Relaxed structures from a DFT study of the reaction O-MoCl4* + AlEt3 → O-MoEtCl3* + AlEt2Cl (ligand swap with a co-reactant; following O-H* + MoCl5 → O-MoCl4* + HCl; the grafted Mo is bonded to one O of the surface) on α-cristobalite SiO2(101) with 4.9 single silanols per nm²

They can include metastable forms and reference structures, such as a clean host or a free molecule. Learned potentials proposed many of the starting structures, and made any amorphous part.

A slab (AlC6Cl4H30MoO64Si32, net moment 1 μB), relaxed in r2SCAN+rVV10 with the first 40 atoms held:
138
Lattice="12.8567 0 0 -2.0524 12.6918 0 0 0 30" pbc="T T F"
H 7.08 2.814 6
H 3.353 5.987 6
H -0.375 9.16 6
H 8.755 12.333 6
H 1.73 0.184 6.474
H 10.859 3.357 6.474
H 7.132 6.53 6.474
H 3.405 9.703 6.474
O 5.86 1.102 7.332
O 2.133 4.275 7.332
O 11.262 7.448 7.332
O 7.535 10.621 7.332
Si 6.589 2.542 7.355
Si 2.862 5.715 7.355
Si -0.866 8.888 7.355
Si 8.264 12.061 7.355
Si 2.254 0.294 7.843
O 9.266 0.518 7.774
Si 11.383 3.467 7.843
O 5.539 3.691 7.774
Si 7.656 6.64 7.843
O 1.812 6.864 7.774
Si 3.929 9.813 7.843
O 10.942 10.037 7.774
O 0 2.816 7.898
O 9.129 5.989 7.898
O 5.402 9.162 7.898
O 1.675 12.335 7.898
Si 5.232 0.017 8.345
O 2.383 1.84 8.29
Si 1.505 3.19 8.345
O 11.512 5.013 8.29
Si 10.634 6.363 8.345
O 7.785 8.186 8.29
Si 6.907 9.536 8.345
O 4.058 11.358 8.29
O 7.806 2.577 8.414
O 4.078 5.75 8.414
O 0.351 8.923 8.414
O 9.48 12.096 8.414
Si 1.646 8.063 8.849
Si 10.778 11.24 8.846
Si 9.108 1.72 8.855
O 10.409 2.676 8.863
Si 5.377 4.894 8.857
O 6.681 5.847 8.863
O 2.951 9.018 8.867
O -0.772 12.189 8.866
O 5.241 0.636 9.84
O 1.534 3.837 9.818
O 10.675 7.004 9.823
O 6.945 10.153 9.834
O 1.409 7.482 10.335
O 10.553 10.672 10.339
O 8.942 1.151 10.359
O 5.184 4.343 10.364
O 0.147 2.117 11.232
O 9.252 5.314 11.233
Si 4.633 0.389 11.315
Si 0.889 3.556 11.263
Si 10.023 6.736 11.268
O 5.482 8.507 11.277
Si 6.304 9.902 11.29
O 1.809 11.65 11.3
O -0.164 4.728 11.615
O 8.994 7.932 11.606
O 5.311 11.124 11.632
O 3.608 1.577 11.694
Si 9.442 1.352 11.89
Si 5.685 4.534 11.895
Si 1.942 7.624 11.854
Si 11.085 10.847 11.854
O 3.417 6.998 11.981
O -0.303 10.188 11.989
O 10.919 0.742 12.12
O 7.161 3.914 12.084
O 9.545 2.915 12.284
O 5.794 6.088 12.325
O 2.069 9.184 12.281
Si 1.226 10.553 12.33
O -1.614 12.397 12.281
O 5.819 0.402 12.412
Si 12.47 1.094 12.377
O 2.06 3.598 12.37
Si 8.7 4.287 12.367
O 11.189 6.753 12.389
Si 4.922 7.448 12.376
O 7.468 9.888 12.411
O 8.407 0.564 12.846
Si 3.372 2.753 12.792
Si -0.369 5.863 12.754
O 0.925 6.831 12.828
Si 8.807 9.052 12.761
O 10.053 10.082 12.832
Si 5.095 12.242 12.78
O 4.661 3.726 12.85
O -0.167 1.777 13.84
O 8.852 4.987 13.83
O 1.41 11.207 13.819
O 5.048 8.062 13.867
H 4.905 9.003 14.021
H 0.731 1.729 14.201
O 2.968 2.15 14.24
H 9.744 5.015 14.202
O -0.718 5.16 14.179
O 8.703 8.35 14.219
O 4.905 11.434 14.174
H -0.359 4.28 14.337
H 8.349 7.453 14.251
H 3.612 1.655 14.771
H 4.369 11.859 14.861
Cl -0.477 9.267 15.188
H 10.353 6.794 15.544
H 9.923 10.798 15.685
Mo 1.131 11.177 15.655
Cl 4.759 0.219 16.026
H 8.678 9.541 16.169
Cl -0.592 12.445 16.422
C 9.334 10.351 16.486
C 10.375 6.99 16.62
H -0.481 6.156 16.92
Al 10.949 8.839 16.875
Cl 2.318 9.743 16.938
H 9.356 6.821 16.985
H 11.089 4.982 17.133
H 8.145 11.938 17.196
C 11.36 6.028 17.304
C 8.897 11.237 17.588
H 9.713 11.843 17.982
H 11.397 6.178 18.386
H 8.42 10.69 18.401
H -0.227 8.997 18.636
C -1.211 9.489 18.606
H -1.018 10.563 18.614
H 10.567 7.994 19.784
C 10.799 9.062 19.803
H 9.849 9.598 19.839
H 11.312 9.262 20.748

A slab (AlC6Cl4H30MoO64Si32, net moment 1 μB), relaxed in r2SCAN+rVV10 with the first 40 atoms held:
138
Lattice="12.8567 0 0 -2.0524 12.6918 0 0 0 30" pbc="T T F"
H 7.08 2.814 6
H 3.353 5.987 6
H -0.375 9.16 6
H 8.755 12.333 6
H 1.73 0.184 6.474
H 10.859 3.357 6.474
H 7.132 6.53 6.474
H 3.405 9.703 6.474
O 5.86 1.102 7.332
O 2.133 4.275 7.332
O 11.262 7.448 7.332
O 7.535 10.621 7.332
Si 6.589 2.542 7.355
Si 2.862 5.715 7.355
Si -0.866 8.888 7.355
Si 8.264 12.061 7.355
Si 2.254 0.294 7.843
O 9.266 0.518 7.774
Si 11.383 3.467 7.843
O 5.539 3.691 7.774
Si 7.656 6.64 7.843
O 1.812 6.864 7.774
Si 3.929 9.813 7.843
O 10.942 10.037 7.774
O 0 2.816 7.898
O 9.129 5.989 7.898
O 5.402 9.162 7.898
O 1.675 12.335 7.898
Si 5.232 0.017 8.345
O 2.383 1.84 8.29
Si 1.505 3.19 8.345
O 11.512 5.013 8.29
Si 10.634 6.363 8.345
O 7.785 8.186 8.29
Si 6.907 9.536 8.345
O 4.058 11.358 8.29
O 7.806 2.577 8.414
O 4.078 5.75 8.414
O 0.351 8.923 8.414
O 9.48 12.096 8.414
Si 1.653 8.07 8.835
Si 10.774 11.238 8.846
Si 9.108 1.717 8.859
O 10.407 2.679 8.863
Si 5.374 4.891 8.853
O 6.682 5.842 8.866
O 2.953 9.025 8.867
O -0.772 12.186 8.866
O 5.258 0.624 9.843
O 1.517 3.835 9.83
O 10.647 6.971 9.842
O 6.971 10.185 9.816
O 5.143 4.326 10.347
O 1.468 7.473 10.32
O 10.53 10.653 10.329
O 8.958 1.138 10.36
O 0.215 2.058 11.237
O 5.651 8.448 11.248
Si 4.677 0.357 11.325
Si 0.938 3.5 11.295
Si 10.064 6.718 11.325
Si 6.379 9.894 11.281
O 1.851 11.626 11.318
O 9.338 5.28 11.381
O 5.318 11.05 11.647
O 3.65 1.538 11.713
O 9.044 7.897 11.718
O -0.137 4.63 11.751
Si 2.076 7.631 11.805
O -0.257 10.112 11.847
Si -1.725 10.789 11.821
Si 9.482 1.298 11.889
O 7.194 3.798 11.909
Si 5.728 4.464 11.852
O 3.555 7.027 11.935
O 10.969 0.692 12.08
O 9.575 2.851 12.321
O 5.894 6.011 12.293
Si 5.077 7.398 12.341
O 2.147 9.179 12.264
Si 1.234 10.508 12.302
O -1.553 12.336 12.255
O 5.869 0.368 12.414
Si 12.519 1.024 12.366
O 2.126 3.559 12.386
Si 8.68 4.195 12.397
O 11.308 6.766 12.375
O 7.56 9.937 12.378
Si -0.243 5.905 12.724
O 8.463 0.478 12.837
Si 3.435 2.708 12.814
O 1.098 6.777 12.76
Si 8.854 9.074 12.825
O 10.163 10.017 12.849
Si 5.13 12.183 12.788
O 4.725 3.68 12.852
O -0.127 1.696 13.834
O 5.263 8.001 13.837
O 1.255 11.108 13.818
O 8.555 4.774 13.899
H 4.967 8.899 14.036
H 0.766 1.639 14.201
O 4.923 11.379 14.179
O 3.044 2.104 14.267
O -0.462 5.402 14.297
O 8.659 8.476 14.313
H 9.31 5.063 14.42
H -0.069 4.541 14.503
H 7.793 8.11 14.518
H 3.632 1.492 14.735
H 4.389 11.784 14.879
Cl -0.201 8.618 14.989
H 10.225 6.523 15.199
H 1.958 5.813 15.606
Mo 1.277 10.628 15.625
H 0.655 3.629 16.047
Al -0.382 6.595 16.057
Cl 2.59 12.54 16.102
C 10.53 6.283 16.229
Cl 2.871 9.193 16.347
H 10.393 5.198 16.355
C 1.325 5.695 16.497
C 1.166 4.204 16.83
H 2.131 3.711 16.971
H 8.56 6.776 17.02
H 9.679 8.127 16.991
Cl -0.414 11.312 16.956
C 9.607 7.053 17.169
H 1.873 6.189 17.302
H 0.583 4.051 17.742
H -1.135 8.328 18.029
H 0.701 8.229 18.054
H 9.836 6.869 18.221
C -0.249 7.739 18.237
H 11.696 6.007 19.129
H 0.602 6.087 19.311
C -0.312 6.679 19.274
H -0.446 7.132 20.266

A slab (AlC6Cl4H30MoO64Si32, net moment 1 μB), relaxed in r2SCAN+rVV10 with the first 40 atoms held:
138
Lattice="12.8567 0 0 -2.0524 12.6918 0 0 0 30" pbc="T T F"
H 7.08 2.814 6
H 3.353 5.987 6
H -0.375 9.16 6
H 8.755 12.333 6
H 1.73 0.184 6.474
H 10.859 3.357 6.474
H 7.132 6.53 6.474
H 3.405 9.703 6.474
O 5.86 1.102 7.332
O 2.133 4.275 7.332
O 11.262 7.448 7.332
O 7.535 10.621 7.332
Si 6.589 2.542 7.355
Si 2.862 5.715 7.355
Si -0.866 8.888 7.355
Si 8.264 12.061 7.355
Si 2.254 0.294 7.843
O 9.266 0.518 7.774
Si 11.383 3.467 7.843
O 5.539 3.691 7.774
Si 7.656 6.64 7.843
O 1.812 6.864 7.774
Si 3.929 9.813 7.843
O 10.942 10.037 7.774
O 0 2.816 7.898
O 9.129 5.989 7.898
O 5.402 9.162 7.898
O 1.675 12.335 7.898
Si 5.232 0.017 8.345
O 2.383 1.84 8.29
Si 1.505 3.19 8.345
O 11.512 5.013 8.29
Si 10.634 6.363 8.345
O 7.785 8.186 8.29
Si 6.907 9.536 8.345
O 4.058 11.358 8.29
O 7.806 2.577 8.414
O 4.078 5.75 8.414
O 0.351 8.923 8.414
O 9.48 12.096 8.414
Si 10.777 11.24 8.848
Si 9.107 1.719 8.853
O 10.408 2.676 8.863
Si 5.376 4.893 8.855
O 6.68 5.846 8.864
Si 1.648 8.065 8.85
O 2.952 9.018 8.867
O -0.771 12.188 8.866
O 5.237 0.638 9.84
O 1.568 3.845 9.809
O 10.646 6.991 9.834
O 6.947 10.154 9.831
O 1.427 7.493 10.346
O 10.553 10.685 10.346
O 8.935 1.142 10.351
O 5.173 4.334 10.358
O 0.153 2.104 11.173
Si 0.893 3.543 11.231
Si 4.639 0.382 11.318
O 9.218 5.339 11.291
Si 10.012 6.748 11.298
O 5.498 8.508 11.29
Si 6.312 9.91 11.289
O 1.835 11.632 11.303
O -0.175 4.711 11.545
O 5.307 11.128 11.616
O 3.602 1.558 11.706
O 9.021 7.961 11.671
Si 9.442 1.354 11.877
Si 5.677 4.514 11.888
Si 1.948 7.624 11.871
Si 11.09 10.863 11.86
O 3.43 7.019 12.021
O -0.299 10.202 11.985
O 10.924 0.747 12.094
O 7.144 3.874 12.072
Si 12.471 1.108 12.34
O 9.55 2.918 12.256
O 5.8 6.07 12.312
O 2.049 9.176 12.331
Si 1.224 10.562 12.345
O -1.605 12.417 12.282
O 5.828 0.408 12.41
O 2.041 3.584 12.362
Si 8.674 4.27 12.387
O 11.206 6.727 12.396
Si 4.951 7.44 12.382
O 7.474 9.917 12.407
Si -0.356 5.817 12.711
O 8.414 0.567 12.84
Si 3.356 2.742 12.791
O 4.638 3.725 12.846
O 0.941 6.779 12.818
Si 8.812 9.1 12.812
Si 5.104 12.243 12.769
O 10.078 10.102 12.852
O -0.172 1.861 13.777
O 1.372 11.257 13.82
O 8.77 4.89 13.883
O 5.132 8.033 13.883
H 0.723 1.812 14.146
H -0.507 4.069 14.088
O -0.637 5.029 14.114
H 4.943 8.964 14.057
O 2.942 2.157 14.245
H 9.646 5.053 14.25
O 4.921 11.413 14.15
O 8.685 8.472 14.295
H 7.911 7.93 14.478
H 3.568 1.616 14.754
H 4.51 11.867 14.899
Cl 0.045 8.928 15.2
H 10.52 6.842 15.492
Mo 1.431 11.018 15.667
H 2.58 6.849 15.783
H 0.406 5.581 15.902
Cl 4.787 0.272 16.002
H 2.942 5.335 16.595
C 10.66 6.803 16.577
Cl 3.067 9.725 16.553
H 11.135 4.674 16.671
C 2.363 6.269 16.68
C 0.93 5.92 16.795
H 9.425 5.022 16.868
Cl -0.296 11.812 16.89
H 9.899 7.486 16.979
Al -0.482 7.665 16.977
C 10.428 5.386 17.106
H 2.744 6.798 17.554
H 0.574 5.499 17.735
H 10.538 5.329 18.192
H 1.085 8.924 18.577
C 0.097 8.465 18.673
H -0.602 9.299 18.829
H 0.812 6.73 19.793
C 0.059 7.517 19.875
H -0.912 7.026 19.981
H 0.254 8.043 20.814

A slab (AlC6Cl4H30MoO64Si32, net moment 1 μB), relaxed in r2SCAN+rVV10 with the first 40 atoms held:
138
Lattice="12.8567 0 0 -2.0524 12.6918 0 0 0 30" pbc="T T F"
H 7.08 2.814 6
H 3.353 5.987 6
H -0.375 9.16 6
H 8.755 12.333 6
H 1.73 0.184 6.474
H 10.859 3.357 6.474
H 7.132 6.53 6.474
H 3.405 9.703 6.474
O 5.86 1.102 7.332
O 2.133 4.275 7.332
O 11.262 7.448 7.332
O 7.535 10.621 7.332
Si 6.589 2.542 7.355
Si 2.862 5.715 7.355
Si -0.866 8.888 7.355
Si 8.264 12.061 7.355
Si 2.254 0.294 7.843
O 9.266 0.518 7.774
Si 11.383 3.467 7.843
O 5.539 3.691 7.774
Si 7.656 6.64 7.843
O 1.812 6.864 7.774
Si 3.929 9.813 7.843
O 10.942 10.037 7.774
O 0 2.816 7.898
O 9.129 5.989 7.898
O 5.402 9.162 7.898
O 1.675 12.335 7.898
Si 5.232 0.017 8.345
O 2.383 1.84 8.29
Si 1.505 3.19 8.345
O 11.512 5.013 8.29
Si 10.634 6.363 8.345
O 7.785 8.186 8.29
Si 6.907 9.536 8.345
O 4.058 11.358 8.29
O 7.806 2.577 8.414
O 4.078 5.75 8.414
O 0.351 8.923 8.414
O 9.48 12.096 8.414
Si 1.649 8.063 8.849
Si 10.775 11.241 8.842
Si 9.108 1.718 8.853
O 10.408 2.676 8.863
Si 5.378 4.893 8.855
O 6.68 5.847 8.864
O 2.949 9.023 8.867
O -0.77 12.185 8.867
O 5.245 0.624 9.848
O 1.537 3.842 9.817
O 10.649 7.008 9.824
O 6.955 10.166 9.825
O 8.94 1.133 10.348
O 1.448 7.475 10.341
O 10.529 10.673 10.33
O 5.189 4.325 10.356
O 0.173 2.115 11.229
Si 4.658 0.407 11.332
Si 0.904 3.557 11.269
O 9.267 5.333 11.284
Si 10.027 6.76 11.292
O 5.498 8.522 11.264
Si 6.316 9.92 11.28
O 1.823 11.673 11.363
O -0.154 4.719 11.636
O 5.315 11.144 11.604
O 3.637 1.596 11.704
O 9.008 7.952 11.664
Si 11.081 10.847 11.833
Si 9.467 1.342 11.868
Si 5.717 4.521 11.878
Si 1.978 7.617 11.862
O -0.305 10.169 11.911
O 3.461 7.023 12.029
O 10.943 0.72 12.075
O 7.183 3.88 12.059
O 9.581 2.906 12.238
O 5.846 6.083 12.271
O 2.078 9.186 12.277
Si 1.204 10.528 12.297
O -1.581 12.394 12.255
O 5.84 0.413 12.433
Si 12.486 1.082 12.361
O 2.083 3.61 12.371
Si 8.718 4.265 12.378
O 11.231 6.784 12.374
Si 4.988 7.444 12.366
O 7.474 9.92 12.402
O 8.435 0.566 12.84
Si 3.396 2.774 12.8
Si -0.35 5.874 12.757
O 0.967 6.813 12.828
Si 8.807 9.093 12.805
O 10.079 10.09 12.835
Si 5.125 12.247 12.771
O 4.684 3.747 12.854
O -0.176 1.764 13.826
O 8.828 4.879 13.872
O 5.221 8.034 13.859
O 1.26 11.11 13.853
H 4.964 8.944 14.058
O 4.95 11.406 14.145
H 0.694 1.661 14.235
H 9.712 5.065 14.211
O -0.712 5.208 14.197
O 3 2.169 14.25
O 8.68 8.47 14.29
H -0.356 4.333 14.385
H 7.874 7.983 14.488
H 3.616 1.628 14.76
Cl -0.475 9.094 14.91
H 4.451 11.787 14.878
Mo 1.129 10.902 15.658
H 1.322 6.558 15.887
Cl 2.891 9.423 15.905
Cl -0.681 12.265 16.082
Cl 2.608 12.688 16.099
H 9.776 9.484 16.564
C 1.044 6.743 16.93
H -0.57 5.265 16.985
Al -0.13 8.309 16.961
H 1.989 6.923 17.45
H 0.996 4.613 17.453
C 0.357 5.499 17.514
H 10.566 7.339 17.638
C 10.017 9.431 17.627
H 1.271 11.135 17.709
C 0.683 10.193 17.849
C 11.008 8.306 17.92
H 10.407 10.411 17.917
H 9.076 9.293 18.167
H -0.281 10.535 18.224
H 2.419 9.061 18.545
H 0.096 5.633 18.568
C 1.458 9.413 18.911
H 11.206 8.229 18.997
H 0.901 8.555 19.296
H 1.634 10.073 19.767

A slab (C2Cl3H20MoO64Si32, net moment 1 μB), relaxed in r2SCAN+rVV10 with the first 40 atoms held:
122
Lattice="12.8567 0 0 -2.0524 12.6918 0 0 0 30" pbc="T T F"
H 7.08 2.814 6
H 3.353 5.987 6
H -0.375 9.16 6
H 8.755 12.333 6
H 1.73 0.184 6.474
H 10.859 3.357 6.474
H 7.132 6.53 6.474
H 3.405 9.703 6.474
O 5.86 1.102 7.332
O 2.133 4.275 7.332
O 11.262 7.448 7.332
O 7.535 10.621 7.332
Si 6.589 2.542 7.355
Si 2.862 5.715 7.355
Si -0.866 8.888 7.355
Si 8.264 12.061 7.355
Si 2.254 0.294 7.843
O 9.266 0.518 7.774
Si 11.383 3.467 7.843
O 5.539 3.691 7.774
Si 7.656 6.64 7.843
O 1.812 6.864 7.774
Si 3.929 9.813 7.843
O 10.942 10.037 7.774
O 0 2.816 7.898
O 9.129 5.989 7.898
O 5.402 9.162 7.898
O 1.675 12.335 7.898
Si 5.232 0.017 8.345
O 2.383 1.84 8.29
Si 1.505 3.19 8.345
O 11.512 5.013 8.29
Si 10.634 6.363 8.345
O 7.785 8.186 8.29
Si 6.907 9.536 8.345
O 4.058 11.358 8.29
O 7.806 2.577 8.414
O 4.078 5.75 8.414
O 0.351 8.923 8.414
O 9.48 12.096 8.414
Si 1.649 8.063 8.848
Si 10.775 11.24 8.842
Si 9.107 1.718 8.852
O 10.408 2.675 8.863
Si 5.378 4.893 8.853
O 6.68 5.848 8.863
O 2.949 9.023 8.867
O -0.77 12.185 8.867
O 5.25 0.629 9.845
O 1.543 3.829 9.823
O 10.654 7.008 9.825
O 6.95 10.165 9.827
O 8.929 1.131 10.344
O 1.446 7.479 10.342
O 10.529 10.669 10.329
O 5.191 4.323 10.352
O 0.161 2.116 11.243
Si 4.653 0.4 11.324
Si 0.915 3.548 11.279
O 9.281 5.326 11.279
Si 10.036 6.754 11.293
O 5.503 8.518 11.271
Si 6.319 9.916 11.286
O 1.813 11.666 11.321
O -0.128 4.728 11.638
O 5.315 11.133 11.623
O 3.635 1.588 11.703
O 9.015 7.944 11.668
Si 11.083 10.84 11.832
Si 9.463 1.336 11.861
Si 5.728 4.519 11.87
Si 1.981 7.624 11.86
O -0.307 10.155 11.921
O 10.935 0.699 12.05
O 7.195 3.878 12.045
O 3.46 7.022 12.025
O 9.593 2.899 12.232
O 5.851 6.08 12.266
O 2.083 9.194 12.278
Si 1.206 10.535 12.28
O -1.585 12.386 12.258
O 5.828 0.396 12.433
Si 12.473 1.07 12.361
O 2.09 3.589 12.384
Si 8.729 4.258 12.372
O 11.237 6.778 12.379
Si 4.988 7.437 12.368
O 7.486 9.916 12.399
O 8.425 0.574 12.838
Si 3.415 2.765 12.806
O 4.7 3.741 12.845
Si -0.339 5.873 12.762
O 0.962 6.839 12.838
Si 8.812 9.084 12.808
O 10.092 10.076 12.843
Si 5.121 12.246 12.779
O -0.212 1.746 13.829
O 1.26 11.149 13.814
O 8.834 4.871 13.867
O 5.214 8.015 13.866
H 4.918 8.905 14.093
H 9.714 5.037 14.223
O -0.69 5.204 14.201
O 4.95 11.417 14.159
H 0.581 1.516 14.33
O 3.064 2.167 14.267
O 8.69 8.467 14.294
H -0.33 4.329 14.384
H 7.886 7.981 14.504
H 0.257 8.538 14.73
H -1.087 9.723 14.731
H 3.726 1.742 14.822
H 4.565 11.822 14.942
C -0.515 9.017 15.338
H -1.228 8.227 15.604
Mo 1.233 11.08 15.622
Cl 2.912 9.547 16.015
Cl -0.541 12.483 16.106
Cl 4.711 0.03 16.4
C 0.036 9.635 16.618
H 0.631 8.934 17.196
H -0.742 10.095 17.222

A slab (C2Cl3H20MoO64Si32, net moment 1 μB), relaxed in r2SCAN+rVV10 with the first 40 atoms held:
122
Lattice="12.8567 0 0 -2.0524 12.6918 0 0 0 30" pbc="T T F"
H 7.08 2.814 6
H 3.353 5.987 6
H -0.375 9.16 6
H 8.755 12.333 6
H 1.73 0.184 6.474
H 10.859 3.357 6.474
H 7.132 6.53 6.474
H 3.405 9.703 6.474
O 5.86 1.102 7.332
O 2.133 4.275 7.332
O 11.262 7.448 7.332
O 7.535 10.621 7.332
Si 6.589 2.542 7.355
Si 2.862 5.715 7.355
Si -0.866 8.888 7.355
Si 8.264 12.061 7.355
Si 2.254 0.294 7.843
O 9.266 0.518 7.774
Si 11.383 3.467 7.843
O 5.539 3.691 7.774
Si 7.656 6.64 7.843
O 1.812 6.864 7.774
Si 3.929 9.813 7.843
O 10.942 10.037 7.774
O 0 2.816 7.898
O 9.129 5.989 7.898
O 5.402 9.162 7.898
O 1.675 12.335 7.898
Si 5.232 0.017 8.345
O 2.383 1.84 8.29
Si 1.505 3.19 8.345
O 11.512 5.013 8.29
Si 10.634 6.363 8.345
O 7.785 8.186 8.29
Si 6.907 9.536 8.345
O 4.058 11.358 8.29
O 7.806 2.577 8.414
O 4.078 5.75 8.414
O 0.351 8.923 8.414
O 9.48 12.096 8.414
Si 1.647 8.061 8.842
Si 9.107 1.719 8.856
O 10.408 2.675 8.863
Si 5.376 4.893 8.858
O 6.68 5.846 8.863
O 2.949 9.02 8.867
Si 10.784 11.24 8.852
O -0.772 12.196 8.863
O 5.23 0.646 9.836
O 1.522 3.866 9.802
O 10.633 7.01 9.823
O 6.949 10.157 9.832
O 1.412 7.438 10.31
O 8.935 1.147 10.358
O 5.181 4.341 10.365
O 10.634 10.669 10.357
O 0.098 2.182 11.211
Si 0.843 3.619 11.236
Si 4.6 0.459 11.307
O 9.187 5.369 11.267
Si 9.972 6.786 11.277
O 5.475 8.525 11.268
Si 6.283 9.928 11.281
O 1.735 11.744 11.341
O -0.205 4.797 11.571
O 8.971 8.005 11.622
O 5.28 11.163 11.571
O 3.603 1.674 11.655
Si 1.919 7.635 11.829
Si 9.416 1.372 11.892
Si 5.662 4.561 11.9
Si 11.089 10.906 11.894
O 3.39 7.012 12.022
O 10.897 0.782 12.145
O 7.124 3.925 12.126
O 2.066 9.222 12.128
O -0.303 10.275 12.194
O -1.628 12.473 12.247
O 9.504 2.94 12.257
O 2.017 3.682 12.34
O 5.787 6.125 12.286
Si 1.262 10.586 12.349
O 5.782 0.44 12.408
Si 12.446 1.16 12.369
Si 8.666 4.314 12.391
O 11.148 6.804 12.386
Si 4.902 7.475 12.362
O 7.423 9.938 12.428
Si -0.411 5.91 12.735
Si 5.054 12.268 12.734
O 8.379 0.566 12.841
Si 3.32 2.828 12.766
O 0.878 6.887 12.806
Si 8.782 9.121 12.791
O 10.018 10.163 12.835
O 4.607 3.799 12.865
O -0.162 1.854 13.822
O 5.036 8.199 13.808
O 8.834 4.972 13.865
O 1.637 11.095 13.887
H 0.76 1.873 14.124
O -0.749 5.186 14.15
O 4.731 11.494 14.138
O 2.85 2.191 14.179
H 9.734 5.065 14.203
H -0.403 4.299 14.298
O 8.703 8.46 14.26
H 8.211 7.642 14.371
H 4.299 8.111 14.431
H 5.326 10.775 14.38
H 3.448 1.652 14.723
H -0.654 9.871 15.244
Cl 2.195 8.522 15.301
H -0.745 11.637 15.355
Mo 2.338 10.863 15.561
C -0.634 10.717 15.931
Cl 4.571 0.458 16.048
H -1.504 10.631 16.588
C 0.638 10.733 16.781
Cl 4.083 10.481 16.968
H 0.747 9.803 17.342
H 0.66 11.586 17.461

A slab (C2Cl3H20MoO64Si32, net moment 1 μB), relaxed in r2SCAN+rVV10 with the first 40 atoms held:
122
Lattice="12.8567 0 0 -2.0524 12.6918 0 0 0 30" pbc="T T F"
H 7.08 2.814 6
H 3.353 5.987 6
H -0.375 9.16 6
H 8.755 12.333 6
H 1.73 0.184 6.474
H 10.859 3.357 6.474
H 7.132 6.53 6.474
H 3.405 9.703 6.474
O 5.86 1.102 7.332
O 2.133 4.275 7.332
O 11.262 7.448 7.332
O 7.535 10.621 7.332
Si 6.589 2.542 7.355
Si 2.862 5.715 7.355
Si -0.866 8.888 7.355
Si 8.264 12.061 7.355
Si 2.254 0.294 7.843
O 9.266 0.518 7.774
Si 11.383 3.467 7.843
O 5.539 3.691 7.774
Si 7.656 6.64 7.843
O 1.812 6.864 7.774
Si 3.929 9.813 7.843
O 10.942 10.037 7.774
O 0 2.816 7.898
O 9.129 5.989 7.898
O 5.402 9.162 7.898
O 1.675 12.335 7.898
Si 5.232 0.017 8.345
O 2.383 1.84 8.29
Si 1.505 3.19 8.345
O 11.512 5.013 8.29
Si 10.634 6.363 8.345
O 7.785 8.186 8.29
Si 6.907 9.536 8.345
O 4.058 11.358 8.29
O 7.806 2.577 8.414
O 4.078 5.75 8.414
O 0.351 8.923 8.414
O 9.48 12.096 8.414
Si 10.774 11.239 8.844
Si 9.107 1.718 8.854
O 10.408 2.675 8.863
Si 5.377 4.893 8.855
O 6.68 5.847 8.864
Si 1.649 8.065 8.85
O 2.95 9.023 8.867
O -0.77 12.184 8.867
O 5.25 0.624 9.846
O 1.545 3.84 9.818
O 10.647 7.005 9.825
O 6.957 10.165 9.825
O 8.937 1.134 10.35
O 1.441 7.498 10.349
O 10.524 10.672 10.333
O 5.184 4.328 10.357
O 0.165 2.1 11.2
Si 4.654 0.389 11.323
Si 0.896 3.545 11.26
O 9.257 5.33 11.282
Si 10.025 6.754 11.293
O 5.51 8.51 11.266
Si 6.322 9.912 11.28
O 1.823 11.652 11.334
O -0.16 4.707 11.625
O 5.309 11.127 11.602
O 3.627 1.575 11.694
O 9.012 7.951 11.665
Si 11.074 10.839 11.839
Si 9.452 1.342 11.874
Si 5.704 4.518 11.882
Si 1.964 7.622 11.874
O -0.313 10.162 11.916
O 3.451 7.035 12.025
O 10.929 0.723 12.089
O 7.172 3.881 12.064
O 9.564 2.904 12.249
Si 12.476 1.083 12.344
O 5.823 6.076 12.291
O 2.06 9.187 12.326
Si 1.194 10.537 12.3
O -1.597 12.389 12.26
O 5.83 0.393 12.43
O 2.061 3.571 12.38
Si 8.706 4.268 12.382
O 11.227 6.767 12.375
Si 4.978 7.446 12.372
O 7.481 9.921 12.399
O 8.421 0.557 12.839
Si 3.389 2.749 12.791
O 4.669 3.73 12.846
Si -0.356 5.854 12.758
O 0.958 6.796 12.824
Si 8.807 9.084 12.812
Si 5.116 12.229 12.768
O 10.082 10.083 12.853
O -0.173 1.787 13.801
O 1.189 11.185 13.83
O 8.812 4.89 13.872
O 5.196 8.044 13.863
H 0.74 1.824 14.118
H 4.992 8.969 14.051
O 4.935 11.378 14.137
O 3.008 2.128 14.242
H 9.689 5.092 14.219
O -0.713 5.162 14.184
H -0.427 4.253 14.318
O 8.667 8.46 14.291
H 7.882 7.937 14.48
H 3.65 1.595 14.733
H 4.516 11.805 14.897
H -1.486 11.569 15.324
Cl 0.058 8.853 15.391
H 1.566 0.338 15.478
Mo 1.405 10.699 15.57
C -0.981 12.23 16.031
Cl 2.685 12.673 16.036
Cl 3.065 9.463 16.452
H 0.299 0.003 16.651
C 0.004 11.482 16.922
H -0.463 10.652 17.452
H 0.519 12.146 17.616
